Relaxed crystal structures

VPdGe (I-4m2), relaxed in r2SCAN:
{"group": "I-4m2", "cell": {"a": 4.092, "c": 6.111}, "sites": [["V", "2a", 0, 0, 0], ["Pd", "2c", 0, 0.5, 0.25], ["Ge", "2b", 0, 0, 0.5]]}

RhPdGe (Pnma), no spin, relaxed in r2SCAN:
{"group": "Pnma", "cell": {"a": 5.692, "b": 3.954, "c": 7.684}, "sites": [["Rh", "4c", 0.0329, 0.25, 0.1894], ["Pd", "4c", 0.151, 0.25, 0.5675], ["Ge", "4c", 0.2127, 0.25, 0.888]]}

CoPd2CuGe2 (C2/m), relaxed in r2SCAN:
{"group": "C2/m", "cell": {"a": 8.511, "b": 3.849, "c": 5.086, "beta": 87.43}, "sites": [["Co", "2a", 0, 0, 0], ["Cu", "2c", 0, 0, 0.5], ["Pd", "4i", 0.2989, 0, 0.2764], ["Ge", "4i", 0.6098, 0, 0.2256]]}

Co2PdAuGe2 (Amm2), relaxed in r2SCAN:
{"group": "Amm2", "cell": {"a": 5.098, "b": 3.895, "c": 8.644}, "sites": [["Co", "4c", 0.2492, 0, 0], ["Pd", "2a", 0, 0, 0.2991], ["Ge", "2a", 0, 0, 0.6015], ["Au", "2b", 0.5, 0, 0.7029], ["Ge", "2b", 0.5, 0, 0.3981]]}

Co2PdPtGe2 (Amm2), relaxed in r2SCAN:
{"group": "Amm2", "cell": {"a": 5.066, "b": 3.863, "c": 8.445}, "sites": [["Co", "4c", 0.2491, 0, 0], ["Pd", "2a", 0, 0, 0.3013], ["Ge", "2a", 0, 0, 0.6083], ["Pt", "2b", 0.5, 0, 0.6984], ["Ge", "2b", 0.5, 0, 0.3896]]}

Co2Pd3Ge3 (P63/mcm), relaxed in r2SCAN:
{"group": "P6_3/mcm", "cell": {"a": 7.121, "c": 5.007}, "sites": [["Co", "4d", "1/3", "2/3", 0], ["Pd", "6g", 0.2495, 0, 0.25], ["Ge", "6g", 0.6013, 0, 0.25]]}

Fe2Pd3Ge3 (P63/mcm), relaxed in r2SCAN:
{"group": "P6_3/mcm", "cell": {"a": 7.207, "c": 5.001}, "sites": [["Fe", "4d", "1/3", "2/3", 0], ["Pd", "6g", 0.2535, 0, 0.25], ["Ge", "6g", 0.6065, 0, 0.25]]}

FeCoPd3Ge3 (P-31m), relaxed in r2SCAN:
{"group": "P-31m", "cell": {"a": 7.207, "c": 5.011}, "sites": [["Fe", "2c", "1/3", "2/3", 0], ["Co", "2d", "1/3", "2/3", 0.5], ["Pd", "6k", 0.2605, 0, 0.2584], ["Ge", "6k", 0.6099, 0, 0.2433]]}

Co2PdPtGe2 (Amm2), relaxed in PBEsol:
{"group": "Amm2", "cell": {"a": 5.021, "b": 3.756, "c": 8.446}, "sites": [["Co", "4c", 0.2521, 0, 0], ["Pd", "2a", 0, 0, 0.2972], ["Ge", "2a", 0, 0, 0.6017], ["Pt", "2b", 0.5, 0, 0.6978], ["Ge", "2b", 0.5, 0, 0.3905]]}

Co2PdPtGe2 (P4mm), relaxed in r2SCAN:
{"group": "P4mm", "cell": {"a": 3.634, "c": 6.233}, "sites": [["Co", "2c", 0.5, 0, 0], ["Pd", "1a", 0, 0, 0.3578], ["Ge", "1a", 0, 0, 0.7499], ["Pt", "1b", 0.5, 0.5, 0.6455], ["Ge", "1b", 0.5, 0.5, 0.2489]]}

Co2PdPtGe2 (P21/m), relaxed in r2SCAN:
{"group": "P2_1/m", "cell": {"a": 5.95, "b": 3.805, "c": 7.092, "beta": 89.8}, "sites": [["Pd", "2e", 0.0354, 0.25, 0.1716], ["Pt", "2e", 0.532, 0.25, 0.3211], ["Co", "2e", 0.1516, 0.25, 0.5605], ["Co", "2e", 0.644, 0.25, 0.9418], ["Ge", "2e", 0.2625, 0.25, 0.8727], ["Ge", "2e", 0.7671, 0.25, 0.6234]]}
